Relaxed point defects in ZnGeO3 (R-3)

Each is one defect in a periodic cell, named by the atoms that it adds and removes. Nearby atoms may have rearranged, and its site needn't be the most stable one. Unless it was free, the lattice is the bulk crystal's, which may come from another functional.

Ge in place of one O atom (Ge17O47Zn16, charge +2), loosely relaxed in r2SCAN:
80
Lattice="-4.9663 -8.602 0 -9.9327 0 0 -4.9663 -2.8673 -9.2344" pbc="T T T"
Ge -7.358 -4.272 -9.166
Ge -14.851 -8.601 -9.122
Ge -9.905 -8.573 -9.078
Ge -12.441 -4.317 -9.143
O -8.966 -4.47 -8.296
O -8.892 -9.898 -8.162
O -13.832 -9.847 -8.172
O -11.506 -8.763 -8.165
O -14.252 -7.108 -8.193
O -9.19 -7.069 -8.187
O -6.438 -5.612 -8.205
O -14.036 -4.479 -8.196
O -6.755 -2.779 -8.186
O -16.46 -8.866 -8.148
O -11.549 -5.634 -8.101
O -11.66 -3.056 -7.904
Zn -9.599 -2.817 -7.455
Zn -7.303 -7.211 -7.45
Zn -4.937 -2.86 -7.381
Zn -12.501 -7.259 -7.315
Ge -11.187 -4.442 -6.61
Zn -12.397 -10.025 -6.451
Zn -15.031 -5.711 -6.464
Zn -17.419 -9.987 -6.39
Zn -9.632 -6.155 -6.448
O -8.381 -8.373 -5.665
O -15.905 -7.346 -5.696
O -7.965 -5.815 -5.682
O -5.881 -4.072 -5.661
O -13.563 -2.862 -5.67
O -15.564 -10.178 -5.649
O -10.678 -10.042 -5.599
O -13.299 -8.474 -5.625
O -10.983 -7.299 -5.649
O -13.289 -5.93 -5.616
O -8.47 -2.973 -5.648
Ge -12.623 -4.3 -4.779
Ge -14.925 -8.596 -4.748
Ge -9.983 -8.582 -4.691
Ge -7.47 -4.304 -4.74
Ge -5.062 -2.809 -4.451
Ge -12.49 -7.174 -4.42
Ge -7.453 -7.177 -4.444
Ge -9.875 -2.758 -4.339
O -6.503 -8.512 -3.563
O -11.833 -5.65 -3.562
O -9.036 -4.218 -3.622
O -11.544 -3.071 -3.631
O -11.471 -8.43 -3.48
O -14.097 -7.377 -3.486
O -9.097 -7.316 -3.549
O -6.821 -5.66 -3.521
O -4.068 -4.134 -3.54
O -6.658 -3.058 -3.509
O -9.264 -1.306 -3.479
O -4.372 -1.336 -3.495
Zn -9.99 -5.735 -2.79
Zn -4.991 -5.724 -2.781
Zn -2.507 -1.456 -2.816
Zn -7.413 -1.406 -2.779
Zn -12.376 -4.296 -1.899
Zn -14.865 -8.569 -1.822
Zn -9.88 -8.611 -1.814
Zn -7.405 -4.31 -1.819
O -3.269 -2.668 -1.154
O -8.035 -8.627 -1.091
O -5.767 -6.942 -1.063
O -13.371 -5.795 -1.063
O -8.394 -5.846 -1.082
O -10.568 -4.389 -1.081
O -8.296 -2.676 -1.102
O -10.843 -1.55 -1.099
O -13.004 -8.619 -0.97
O -10.762 -7.027 -1.012
O -5.594 -4.324 -1.012
O -5.926 -1.557 -1.017
Ge -12.415 -7.066 -0.171
Ge -7.386 -7.136 -0.163
Ge -9.907 -2.879 -0.156
Ge -4.855 -2.838 -0.198

Ge in place of one O atom (Ge17O47Zn16, charge +4), loosely relaxed in r2SCAN:
80
Lattice="-4.9663 -8.602 0 -9.9327 0 0 -4.9663 -2.8673 -9.2344" pbc="T T T"
Ge -14.883 -8.633 -9.109
Ge -9.933 -8.625 -9.065
Ge -7.451 -4.304 -9.08
O -8.901 -9.954 -8.166
O -13.868 -9.865 -8.161
O -16.497 -8.906 -8.155
O -11.513 -8.856 -8.15
O -14.297 -7.108 -8.185
O -9.215 -7.116 -8.197
O -6.488 -5.638 -8.189
O -14.049 -4.484 -8.215
O -6.824 -2.819 -8.154
O -11.598 -5.691 -8.14
O -9.116 -4.54 -8.142
O -11.748 -3.145 -7.919
Zn -12.52 -7.377 -7.457
Zn -7.31 -7.25 -7.403
Zn -4.994 -2.87 -7.422
Zn -9.732 -2.787 -7.411
Ge -11.596 -4.548 -6.674
Zn -9.608 -6.071 -6.523
Zn -14.943 -5.689 -6.487
Zn -17.394 -9.988 -6.391
Zn -12.355 -10.043 -6.44
O -15.521 -10.141 -5.652
O -10.538 -10.066 -5.679
O -13.236 -8.372 -5.711
O -8.296 -8.354 -5.688
O -15.855 -7.271 -5.713
O -10.9 -7.254 -5.7
O -7.977 -5.774 -5.672
O -13.025 -5.601 -5.737
O -5.798 -4.062 -5.665
O -8.472 -2.977 -5.685
O -13.317 -2.982 -5.569
Ge -14.873 -8.529 -4.786
Ge -7.433 -4.276 -4.755
Ge -9.895 -8.568 -4.741
Ge -12.37 -7.153 -4.489
Ge -5.012 -2.803 -4.454
Ge -7.416 -7.135 -4.444
Ge -12.576 -4.238 -4.39
Ge -9.818 -2.711 -4.349
O -6.432 -8.455 -3.566
O -11.405 -8.43 -3.561
O -9.054 -7.313 -3.561
O -14.009 -7.248 -3.648
O -9.001 -4.173 -3.621
O -11.469 -3.029 -3.568
O -6.633 -3.009 -3.564
O -11.761 -5.648 -3.546
O -6.802 -5.62 -3.523
O -4.305 -1.331 -3.533
O -9.218 -1.233 -3.51
O -4.11 -4.103 -3.386
Zn -9.906 -5.719 -2.76
Zn -7.374 -1.371 -2.834
Zn -5.012 -5.772 -2.726
Zn -2.474 -1.37 -2.75
Zn -9.913 -8.62 -1.85
Zn -14.921 -8.62 -1.831
Zn -7.439 -4.322 -1.847
Zn -12.427 -4.278 -1.585
O -13.041 -8.627 -1.056
O -5.799 -6.994 -1.061
O -8.419 -5.865 -1.067
O -13.422 -5.841 -1.077
O -10.587 -4.417 -1.077
O -8.366 -2.707 -1.138
O -3.349 -2.642 -1.077
O -10.925 -1.571 -1.076
O -8.109 -8.68 -1.044
O -10.793 -7.056 -1.013
O -5.657 -4.369 -0.983
O -5.961 -1.584 -1.039
Ge -7.431 -7.184 -0.163
Ge -12.446 -7.105 -0.196
Ge -9.963 -2.891 -0.162
Ge -4.94 -2.88 -0.177
Ge -7.54 -1.467 -0.033

Ge in place of one O atom (Ge17O47Zn16, charge +6), loosely relaxed in r2SCAN:
80
Lattice="-4.9663 -8.602 0 -9.9327 0 0 -4.9663 -2.8673 -9.2344" pbc="T T T"
Ge -9.913 -8.635 -9.081
Ge -7.393 -4.301 -9.072
Ge -14.85 -8.622 -9.048
O -8.878 -9.95 -8.162
O -9.205 -7.115 -8.228
O -9.087 -4.569 -8.185
O -13.857 -9.876 -8.131
O -16.491 -8.856 -8.141
O -11.481 -8.867 -8.144
O -14.241 -7.063 -8.113
O -6.429 -5.623 -8.142
O -13.962 -4.338 -8.126
O -11.693 -3.07 -8.081
O -6.861 -2.81 -8.134
O -11.604 -5.557 -7.953
Zn -9.756 -2.845 -7.468
Zn -12.426 -7.364 -7.437
Zn -7.373 -7.211 -7.395
Zn -5.108 -2.698 -7.401
Ge -12.581 -4.35 -6.969
Zn -9.734 -6.003 -6.626
Zn -12.444 -10.045 -6.442
Zn -17.276 -9.864 -6.41
Zn -15.095 -5.756 -6.401
O -10.57 -10.118 -5.681
O -13.237 -8.373 -5.684
O -8.319 -8.369 -5.7
O -15.905 -7.329 -5.694
O -10.911 -7.237 -5.694
O -8.06 -5.814 -5.704
O -13.063 -5.556 -5.658
O -12.921 -3.095 -5.724
O -8.524 -3.027 -5.704
O -15.49 -10.144 -5.633
O -5.8 -4.051 -5.649
Ge -9.897 -8.585 -4.776
Ge -14.876 -8.537 -4.759
Ge -7.507 -4.329 -4.782
Ge -12.355 -7.187 -4.465
Ge -7.447 -7.168 -4.439
Ge -5.16 -2.815 -4.365
Ge -12.569 -4.266 -4.272
Ge -9.831 -2.716 -4.326
O -11.367 -8.453 -3.561
O -14.003 -7.249 -3.641
O -6.823 -5.637 -3.559
O -9.049 -4.211 -3.635
O -4.268 -1.395 -3.627
O -6.439 -8.467 -3.546
O -9.063 -7.364 -3.542
O -11.742 -5.681 -3.524
O -11.468 -3.041 -3.523
O -6.746 -3.041 -3.532
O -9.244 -1.245 -3.48
O -4.17 -4.082 -3.423
Zn -7.41 -1.336 -2.938
Zn -9.882 -5.755 -2.716
Zn -5.034 -5.801 -2.725
Zn -2.474 -1.374 -2.742
Zn -9.852 -8.549 -1.871
Zn -7.426 -4.35 -1.857
Zn -14.911 -8.613 -1.819
Zn -12.344 -4.351 -1.467
O -8.063 -8.699 -1.051
O -12.993 -8.624 -1.129
O -5.791 -6.991 -1.064
O -13.401 -5.873 -1.078
O -8.316 -2.726 -1.064
O -3.226 -2.667 -1.111
O -5.82 -1.625 -1.144
O -10.761 -7.039 -0.979
O -8.403 -5.864 -1.04
O -10.513 -4.416 -1.035
O -5.648 -4.355 -0.979
O -10.824 -1.558 -0.985
Ge -4.812 -2.903 -0.255
Ge -7.422 -7.183 -0.159
Ge -12.409 -7.134 -0.162
Ge -7.358 -1.443 -0.228
Ge -9.917 -2.915 -0.123

Ge in place of one O atom (Ge17O47Zn16, charge -2), loosely relaxed in r2SCAN:
80
Lattice="-4.9663 -8.602 0 -9.9327 0 0 -4.9663 -2.8673 -9.2344" pbc="T T T"
Ge -12.432 -4.259 -9.165
Ge -14.883 -8.573 -9.136
Ge -9.938 -8.558 -9.083
Ge -7.422 -4.278 -9.145
O -11.521 -5.65 -8.351
O -9.02 -4.405 -8.323
O -11.835 -2.719 -8.294
O -13.911 -9.88 -8.188
O -8.973 -9.866 -8.186
O -16.508 -8.763 -8.219
O -11.562 -8.736 -8.166
O -14.24 -7.088 -8.183
O -9.234 -7.068 -8.164
O -6.457 -5.595 -8.181
O -14.03 -4.457 -8.189
O -6.767 -2.772 -8.2
Zn -9.942 -2.768 -7.531
Zn -7.34 -7.179 -7.4
Zn -4.946 -2.844 -7.371
Zn -12.427 -7.088 -7.339
Zn -17.376 -10.069 -6.451
Zn -12.413 -10.032 -6.456
Zn -9.72 -6.221 -6.386
Zn -14.966 -5.742 -6.439
Ge -10.699 -4.286 -6.078
O -8.343 -8.414 -5.668
O -10.995 -7.491 -5.666
O -15.876 -7.317 -5.667
O -7.946 -5.838 -5.657
O -5.826 -4.141 -5.655
O -13.514 -2.923 -5.7
O -10.617 -10.12 -5.65
O -15.627 -9.997 -5.632
O -13.303 -8.5 -5.615
O -13.211 -5.976 -5.648
O -8.228 -2.918 -5.541
Ge -12.505 -4.344 -4.762
Ge -9.951 -8.665 -4.708
Ge -14.921 -8.622 -4.728
Ge -7.426 -4.303 -4.695
Ge -4.995 -2.877 -4.476
Ge -12.458 -7.239 -4.439
Ge -7.427 -7.175 -4.445
Ge -9.943 -2.904 -4.412
O -9.093 -7.348 -3.569
O -4.033 -4.214 -3.586
O -11.452 -8.522 -3.488
O -6.501 -8.469 -3.498
O -14.078 -7.399 -3.503
O -11.845 -5.772 -3.477
O -6.75 -5.702 -3.514
O -6.527 -3.078 -3.471
O -9.327 -1.388 -3.501
O -4.326 -1.378 -3.53
O -8.825 -4.208 -3.389
O -11.628 -3.06 -3.392
Zn -9.972 -5.702 -2.887
Zn -4.946 -5.745 -2.752
Zn -7.481 -1.477 -2.817
Zn -2.502 -1.429 -2.793
Zn -14.925 -8.591 -1.855
Zn -12.377 -4.262 -1.874
Zn -9.923 -8.564 -1.832
Zn -7.432 -4.284 -1.804
O -13.1 -8.631 -1.131
O -8.065 -8.618 -1.109
O -10.778 -6.943 -1.096
O -13.394 -5.793 -1.076
O -8.397 -5.842 -1.057
O -10.562 -4.341 -1.059
O -5.589 -4.344 -1.054
O -3.337 -2.686 -1.099
O -8.335 -2.637 -1.106
O -5.935 -1.503 -1.106
O -5.807 -6.952 -1.049
O -10.888 -1.53 -1.05
Ge -12.437 -7.123 -0.205
Ge -4.958 -2.804 -0.154
Ge -7.427 -7.14 -0.142
Ge -9.914 -2.845 -0.137

Ge in place of one O atom (Ge17O47Zn16, charge +3, atomic moments summing to 0.8 μB), loosely relaxed in r2SCAN:
80
Lattice="-4.9663 -8.602 0 -9.9327 0 0 -4.9663 -2.8673 -9.2344" pbc="T T T"
Ge -12.465 -4.321 -9.187
Ge -14.858 -8.597 -9.124
Ge -9.912 -8.588 -9.08
Ge -7.397 -4.272 -9.123
O -8.884 -9.915 -8.17
O -13.838 -9.832 -8.171
O -16.47 -8.886 -8.157
O -11.501 -8.792 -8.164
O -14.273 -7.096 -8.187
O -9.187 -7.085 -8.198
O -6.455 -5.606 -8.194
O -14.037 -4.472 -8.201
O -9.034 -4.479 -8.234
O -6.78 -2.782 -8.167
O -11.572 -5.669 -8.127
O -11.658 -3.138 -7.858
Zn -12.518 -7.327 -7.361
Zn -7.28 -7.219 -7.437
Zn -4.952 -2.856 -7.388
Zn -9.654 -2.771 -7.447
Ge -11.287 -4.539 -6.64
Zn -9.615 -6.23 -6.462
Zn -14.974 -5.698 -6.465
Zn -17.418 -9.993 -6.398
Zn -12.381 -10.039 -6.443
O -15.556 -10.16 -5.65
O -13.286 -8.438 -5.657
O -8.36 -8.369 -5.675
O -15.889 -7.307 -5.704
O -10.967 -7.328 -5.667
O -13.158 -5.82 -5.671
O -7.985 -5.801 -5.678
O -5.86 -4.078 -5.658
O -8.501 -2.986 -5.677
O -10.624 -10.068 -5.631
O -13.481 -2.919 -5.631
Ge -14.916 -8.569 -4.765
Ge -9.956 -8.598 -4.696
Ge -7.469 -4.296 -4.749
Ge -12.586 -4.273 -4.633
Ge -12.448 -7.165 -4.446
Ge -7.447 -7.163 -4.444
Ge -5.048 -2.821 -4.448
Ge -9.864 -2.735 -4.34
O -6.483 -8.49 -3.569
O -9.088 -7.323 -3.552
O -11.802 -5.642 -3.558
O -9.033 -4.195 -3.624
O -11.532 -3.053 -3.615
O -11.455 -8.433 -3.503
O -14.07 -7.331 -3.547
O -6.827 -5.645 -3.523
O -4.076 -4.132 -3.484
O -6.662 -3.04 -3.533
O -9.253 -1.277 -3.489
O -4.355 -1.346 -3.502
Zn -9.952 -5.73 -2.779
Zn -5.012 -5.737 -2.765
Zn -7.404 -1.392 -2.787
Zn -2.498 -1.415 -2.776
Zn -14.879 -8.583 -1.829
Zn -9.894 -8.609 -1.823
Zn -12.389 -4.274 -1.804
Zn -7.413 -4.305 -1.827
O -8.065 -8.639 -1.069
O -5.774 -6.958 -1.068
O -13.392 -5.797 -1.082
O -8.399 -5.843 -1.08
O -10.577 -4.385 -1.078
O -8.323 -2.676 -1.117
O -3.294 -2.648 -1.119
O -10.878 -1.546 -1.088
O -13.007 -8.612 -0.989
O -10.77 -7.022 -1.023
O -5.61 -4.334 -1.006
O -5.939 -1.561 -1.02
Ge -12.427 -7.055 -0.204
Ge -7.397 -7.147 -0.166
Ge -9.93 -2.868 -0.157
Ge -4.881 -2.847 -0.192

Ge in place of one O atom (Ge17O47Zn16, charge +1, atomic moments summing to 0.8 μB), loosely relaxed in r2SCAN:
80
Lattice="-4.9663 -8.602 0 -9.9327 0 0 -4.9663 -2.8673 -9.2344" pbc="T T T"
Ge -7.375 -4.281 -9.156
Ge -14.841 -8.59 -9.134
Ge -9.898 -8.573 -9.092
Ge -12.39 -4.332 -9.102
O -11.485 -5.724 -8.254
O -8.976 -4.458 -8.281
O -8.882 -9.899 -8.163
O -13.826 -9.837 -8.193
O -16.456 -8.851 -8.17
O -11.498 -8.765 -8.171
O -14.239 -7.103 -8.197
O -9.167 -7.092 -8.194
O -6.43 -5.611 -8.201
O -14.008 -4.495 -8.177
O -6.745 -2.78 -8.201
O -11.632 -3.121 -7.814
Zn -9.595 -2.792 -7.454
Zn -7.289 -7.205 -7.422
Zn -4.936 -2.871 -7.384
Zn -12.473 -7.205 -7.33
Zn -12.379 -9.98 -6.454
Zn -9.68 -6.208 -6.48
Zn -15.007 -5.705 -6.457
Zn -17.444 -10.007 -6.403
Ge -11.042 -4.373 -6.381
O -15.602 -10.071 -5.696
O -8.385 -8.378 -5.66
O -15.908 -7.31 -5.683
O -8.005 -5.814 -5.687
O -5.885 -4.084 -5.667
O -13.566 -2.889 -5.667
O -8.404 -2.925 -5.686
O -10.655 -10.057 -5.614
O -13.313 -8.456 -5.627
O -10.993 -7.357 -5.64
O -13.282 -5.929 -5.597
Ge -7.493 -4.285 -4.762
Ge -14.941 -8.601 -4.746
Ge -9.983 -8.604 -4.679
Ge -12.624 -4.301 -4.727
Ge -9.975 -2.813 -4.469
Ge -5.068 -2.825 -4.453
Ge -12.488 -7.19 -4.417
Ge -7.467 -7.162 -4.45
O -6.515 -8.478 -3.55
O -9.029 -4.196 -3.63
O -11.491 -8.467 -3.472
O -14.094 -7.399 -3.468
O -9.112 -7.322 -3.545
O -11.832 -5.677 -3.537
O -6.835 -5.65 -3.534
O -4.098 -4.153 -3.532
O -6.66 -3.055 -3.516
O -11.607 -3.05 -3.542
O -9.325 -1.359 -3.537
O -4.37 -1.349 -3.5
Zn -9.978 -5.713 -2.807
Zn -5.011 -5.738 -2.784
Zn -7.493 -1.434 -2.797
Zn -2.508 -1.421 -2.8
Zn -12.372 -4.257 -1.88
Zn -14.844 -8.593 -1.826
Zn -9.894 -8.612 -1.819
Zn -7.402 -4.288 -1.83
O -8.039 -8.628 -1.096
O -5.754 -6.958 -1.066
O -13.363 -5.791 -1.082
O -8.379 -5.839 -1.092
O -10.555 -4.378 -1.082
O -3.295 -2.665 -1.122
O -8.296 -2.647 -1.117
O -10.843 -1.54 -1.081
O -10.754 -7.021 -1.018
O -5.571 -4.349 -1.05
O -5.915 -1.535 -1.037
O -12.991 -8.623 -0.924
Ge -7.379 -7.14 -0.172
Ge -12.41 -7.048 -0.188
Ge -9.892 -2.864 -0.156
Ge -4.902 -2.841 -0.172

Ge in place of one O atom (Ge17O47Zn16, charge +5, atomic moments summing to 0.7 μB), loosely relaxed in r2SCAN:
80
Lattice="-4.9663 -8.602 0 -9.9327 0 0 -4.9663 -2.8673 -9.2344" pbc="T T T"
Ge -14.852 -8.638 -9.056
Ge -9.897 -8.639 -9.072
Ge -7.392 -4.308 -9.063
O -11.479 -8.865 -8.152
O -9.212 -7.113 -8.203
O -9.074 -4.556 -8.167
O -8.877 -9.961 -8.145
O -13.848 -9.891 -8.137
O -16.484 -8.855 -8.135
O -14.231 -7.087 -8.134
O -11.556 -5.61 -8.117
O -6.404 -5.619 -8.128
O -13.809 -4.385 -8.053
O -11.662 -3.009 -8.124
O -6.824 -2.815 -8.135
Zn -12.413 -7.353 -7.453
Zn -7.374 -7.207 -7.39
Zn -9.76 -2.843 -7.435
Zn -5.045 -2.79 -7.406
Ge -12.324 -4.337 -6.876
Zn -9.752 -5.934 -6.59
Zn -12.424 -10.042 -6.45
Zn -17.334 -9.887 -6.394
Zn -15.041 -5.746 -6.405
O -10.574 -10.098 -5.687
O -13.258 -8.377 -5.694
O -8.331 -8.357 -5.691
O -15.908 -7.311 -5.694
O -10.93 -7.22 -5.712
O -8.062 -5.8 -5.692
O -13.11 -5.611 -5.657
O -5.817 -4.057 -5.658
O -13.146 -3.058 -5.71
O -8.515 -3.009 -5.696
O -15.522 -10.147 -5.64
Ge -9.921 -8.569 -4.777
Ge -14.892 -8.54 -4.766
Ge -7.494 -4.314 -4.771
Ge -12.39 -7.161 -4.488
Ge -7.455 -7.158 -4.438
Ge -5.117 -2.814 -4.411
Ge -12.565 -4.257 -4.324
Ge -9.842 -2.723 -4.344
O -6.456 -8.472 -3.552
O -11.398 -8.431 -3.579
O -14.024 -7.259 -3.63
O -9.047 -4.2 -3.628
O -4.296 -1.371 -3.61
O -9.076 -7.35 -3.542
O -11.765 -5.665 -3.522
O -6.824 -5.634 -3.548
O -11.486 -3.026 -3.543
O -6.712 -3.035 -3.546
O -9.248 -1.251 -3.496
O -4.149 -4.08 -3.424
Zn -7.401 -1.342 -2.932
Zn -5.024 -5.777 -2.721
Zn -9.902 -5.746 -2.723
Zn -2.503 -1.376 -2.743
Zn -9.867 -8.57 -1.864
Zn -14.907 -8.612 -1.832
Zn -7.417 -4.351 -1.846
Zn -12.372 -4.344 -1.502
O -13.008 -8.637 -1.12
O -5.783 -6.997 -1.062
O -13.384 -5.888 -1.054
O -8.34 -2.731 -1.096
O -3.25 -2.667 -1.08
O -5.852 -1.619 -1.142
O -8.059 -8.704 -1.049
O -10.759 -7.039 -0.993
O -8.4 -5.871 -1.043
O -10.535 -4.424 -1.038
O -5.619 -4.374 -0.999
O -10.811 -1.555 -0.963
Ge -7.41 -7.188 -0.158
Ge -4.863 -2.895 -0.21
Ge -7.402 -1.465 -0.19
Ge -12.394 -7.162 -0.138
Ge -9.914 -2.936 -0.127

Ge in place of one O atom (Ge17O47Zn16, charge -1, atomic moments summing to 0.7 μB), loosely relaxed in r2SCAN:
80
Lattice="-4.9663 -8.602 0 -9.9327 0 0 -4.9663 -2.8673 -9.2344" pbc="T T T"
Ge -14.866 -8.573 -9.126
Ge -9.908 -8.575 -9.104
Ge -12.413 -4.277 -9.149
Ge -7.417 -4.264 -9.139
O -11.498 -5.668 -8.34
O -9.029 -4.402 -8.303
O -13.88 -9.865 -8.182
O -8.941 -9.883 -8.168
O -16.484 -8.781 -8.196
O -11.528 -8.735 -8.177
O -14.24 -7.083 -8.181
O -9.192 -7.079 -8.204
O -6.45 -5.581 -8.183
O -14.014 -4.465 -8.184
O -11.761 -2.775 -8.22
O -6.76 -2.766 -8.197
Zn -9.86 -2.771 -7.488
Zn -7.305 -7.174 -7.419
Zn -4.944 -2.857 -7.376
Zn -12.437 -7.109 -7.345
Zn -12.394 -10.011 -6.457
Zn -9.695 -6.283 -6.48
Zn -17.423 -10.024 -6.428
Zn -14.977 -5.733 -6.446
Ge -10.723 -4.377 -6.014
O -15.616 -10.035 -5.695
O -8.375 -8.387 -5.672
O -11.004 -7.452 -5.658
O -15.901 -7.315 -5.685
O -7.984 -5.822 -5.666
O -5.837 -4.123 -5.663
O -13.509 -2.924 -5.684
O -10.615 -10.103 -5.645
O -13.313 -8.485 -5.628
O -13.241 -5.959 -5.627
O -8.276 -2.914 -5.599
Ge -14.94 -8.624 -4.758
Ge -9.971 -8.644 -4.692
Ge -12.561 -4.339 -4.731
Ge -7.446 -4.289 -4.724
Ge -7.449 -7.165 -4.451
Ge -5.015 -2.861 -4.47
Ge -12.481 -7.227 -4.431
Ge -9.962 -2.884 -4.416
O -9.105 -7.339 -3.557
O -4.063 -4.195 -3.557
O -11.473 -8.509 -3.488
O -6.517 -8.485 -3.544
O -14.098 -7.408 -3.502
O -11.844 -5.754 -3.486
O -6.775 -5.686 -3.531
O -6.571 -3.065 -3.493
O -9.339 -1.378 -3.526
O -4.339 -1.369 -3.525
O -8.878 -4.2 -3.444
O -11.63 -3.064 -3.411
Zn -4.968 -5.751 -2.761
Zn -9.98 -5.71 -2.829
Zn -7.492 -1.463 -2.807
Zn -2.506 -1.428 -2.785
Zn -14.896 -8.596 -1.858
Zn -9.914 -8.573 -1.824
Zn -12.385 -4.269 -1.848
Zn -7.427 -4.281 -1.824
O -13.073 -8.633 -1.076
O -8.058 -8.614 -1.102
O -10.762 -6.961 -1.069
O -5.79 -6.96 -1.061
O -13.363 -5.824 -1.062
O -8.39 -5.833 -1.063
O -5.574 -4.353 -1.071
O -10.562 -4.347 -1.055
O -3.326 -2.668 -1.096
O -8.325 -2.639 -1.112
O -10.88 -1.525 -1.055
O -5.931 -1.515 -1.108
Ge -12.401 -7.144 -0.156
Ge -4.95 -2.812 -0.175
Ge -7.409 -7.131 -0.148
Ge -9.907 -2.84 -0.144

Ge in place of one Zn atom (Ge17O48Zn15, charge +2), relaxed in r2SCAN:
80
Lattice="-4.9663 -8.602 0 -9.9327 0 0 -4.9663 -2.8673 -9.2344" pbc="T T T"
Ge -14.9 -8.603 -9.081
Ge -9.957 -8.605 -9.091
Ge -12.408 -4.28 -9.089
Ge -7.437 -4.32 -9.09
O -13.893 -9.921 -8.158
O -16.543 -8.81 -8.158
O -11.567 -8.783 -8.167
O -14.259 -7.072 -8.158
O -9.299 -7.116 -8.177
O -11.446 -5.594 -8.175
O -6.473 -5.627 -8.167
O -9.054 -4.491 -8.176
O -11.757 -2.793 -8.165
O -9.064 -10.049 -8.114
O -14.103 -4.325 -8.113
O -6.629 -2.824 -8.114
Zn -7.473 -7.169 -7.401
Zn -12.405 -7.149 -7.4
Zn -9.921 -2.883 -7.399
Ge -4.966 -2.867 -7.232
Zn -9.933 -5.736 -6.467
Zn -17.299 -9.993 -6.44
Zn -12.49 -9.987 -6.44
Zn -14.9 -5.829 -6.442
O -10.571 -10.169 -5.793
O -5.771 -4.077 -5.793
O -13.45 -2.961 -5.791
O -15.514 -10.1 -5.672
O -13.292 -8.389 -5.672
O -8.311 -8.42 -5.696
O -15.887 -7.317 -5.672
O -10.91 -7.29 -5.696
O -13.066 -5.798 -5.695
O -8.096 -5.803 -5.698
O -10.79 -4.113 -5.696
O -8.418 -2.987 -5.697
Ge -9.922 -8.583 -4.785
Ge -12.403 -4.316 -4.786
Ge -7.466 -4.3 -4.789
Ge -14.897 -8.6 -4.727
Ge -12.415 -7.17 -4.475
Ge -7.447 -7.167 -4.476
Ge -9.933 -2.866 -4.475
Ge -4.964 -2.867 -4.426
O -11.429 -8.514 -3.603
O -9.07 -7.359 -3.555
O -11.772 -5.664 -3.553
O -6.774 -5.64 -3.605
O -8.95 -4.174 -3.555
O -3.986 -4.184 -3.597
O -6.595 -3.051 -3.6
O -11.589 -3.042 -3.604
O -4.312 -1.36 -3.598
O -6.482 -8.479 -3.537
O -14.033 -7.346 -3.537
O -9.277 -1.373 -3.538
Zn -9.931 -5.732 -2.786
Zn -4.975 -5.737 -2.777
Zn -7.447 -1.422 -2.774
Zn -2.474 -1.437 -2.775
Zn -14.899 -8.604 -1.835
Zn -9.902 -8.603 -1.835
Zn -12.432 -4.328 -1.835
Zn -7.465 -4.276 -1.841
O -13.062 -8.67 -1.061
O -10.769 -6.992 -1.056
O -5.827 -6.98 -1.062
O -8.429 -5.832 -1.057
O -10.601 -4.385 -1.057
O -5.62 -4.371 -1.081
O -3.34 -2.683 -1.08
O -10.91 -1.558 -1.061
O -5.943 -1.551 -1.081
O -8.071 -8.659 -0.986
O -13.396 -5.885 -0.986
O -8.332 -2.664 -0.985
Ge -9.973 -2.886 -0.151
Ge -4.967 -2.867 -0.156
Ge -12.381 -7.194 -0.149
Ge -7.444 -7.125 -0.15

Ge in place of one Zn atom (Ge17O48Zn15, charge +1, atomic moments summing to 0.9 μB), loosely relaxed in r2SCAN:
80
Lattice="-4.9663 -8.602 0 -9.9327 0 0 -4.9663 -2.8673 -9.2344" pbc="T T T"
Ge -14.899 -8.603 -9.08
Ge -9.948 -8.593 -9.111
Ge -12.4 -4.293 -9.112
Ge -7.451 -4.32 -9.111
O -8.996 -9.955 -8.174
O -13.908 -9.921 -8.163
O -16.536 -8.796 -8.165
O -11.56 -8.788 -8.175
O -14.25 -7.084 -8.164
O -9.289 -7.107 -8.18
O -11.443 -5.605 -8.18
O -6.471 -5.616 -8.175
O -9.064 -4.488 -8.18
O -14.056 -4.431 -8.176
O -11.766 -2.796 -8.174
O -6.745 -2.812 -8.175
Zn -12.403 -7.157 -7.4
Zn -7.462 -7.161 -7.398
Zn -9.931 -2.88 -7.399
Ge -4.967 -2.866 -7.324
Zn -9.933 -5.736 -6.459
Zn -17.324 -10.006 -6.443
Zn -12.469 -10.001 -6.441
Zn -14.897 -5.8 -6.44
O -15.523 -10.103 -5.677
O -10.604 -10.116 -5.686
O -13.287 -8.394 -5.678
O -8.317 -8.425 -5.684
O -15.886 -7.309 -5.677
O -10.913 -7.285 -5.688
O -13.066 -5.79 -5.682
O -8.1 -5.809 -5.689
O -10.785 -4.113 -5.687
O -5.802 -4.129 -5.686
O -13.385 -2.959 -5.678
O -8.413 -2.99 -5.685
Ge -9.935 -8.589 -4.762
Ge -12.401 -4.302 -4.76
Ge -7.456 -4.309 -4.764
Ge -14.897 -8.601 -4.742
Ge -12.419 -7.162 -4.475
Ge -7.454 -7.174 -4.476
Ge -9.926 -2.868 -4.476
Ge -4.964 -2.867 -4.428
O -11.442 -8.483 -3.566
O -6.479 -8.486 -3.551
O -9.076 -7.353 -3.554
O -11.764 -5.664 -3.553
O -6.797 -5.667 -3.567
O -8.954 -4.182 -3.555
O -3.985 -4.182 -3.555
O -6.593 -3.057 -3.558
O -11.554 -3.05 -3.563
O -9.275 -1.367 -3.55
O -4.318 -1.359 -3.555
O -14.041 -7.347 -3.55
Zn -9.932 -5.732 -2.776
Zn -4.974 -5.735 -2.785
Zn -7.446 -1.425 -2.785
Zn -2.477 -1.437 -2.785
Zn -14.899 -8.604 -1.845
Zn -9.922 -8.601 -1.844
Zn -12.419 -4.314 -1.843
Zn -7.457 -4.294 -1.846
O -13.063 -8.668 -1.071
O -10.777 -6.986 -1.056
O -5.827 -6.983 -1.07
O -8.429 -5.841 -1.057
O -10.592 -4.38 -1.057
O -5.621 -4.366 -1.075
O -3.343 -2.687 -1.075
O -10.908 -1.556 -1.07
O -5.936 -1.552 -1.075
O -8.093 -8.666 -1.043
O -13.391 -5.863 -1.043
O -8.315 -2.678 -1.044
Ge -12.398 -7.176 -0.156
Ge -7.451 -7.149 -0.157
Ge -9.947 -2.879 -0.157
Ge -4.965 -2.867 -0.148
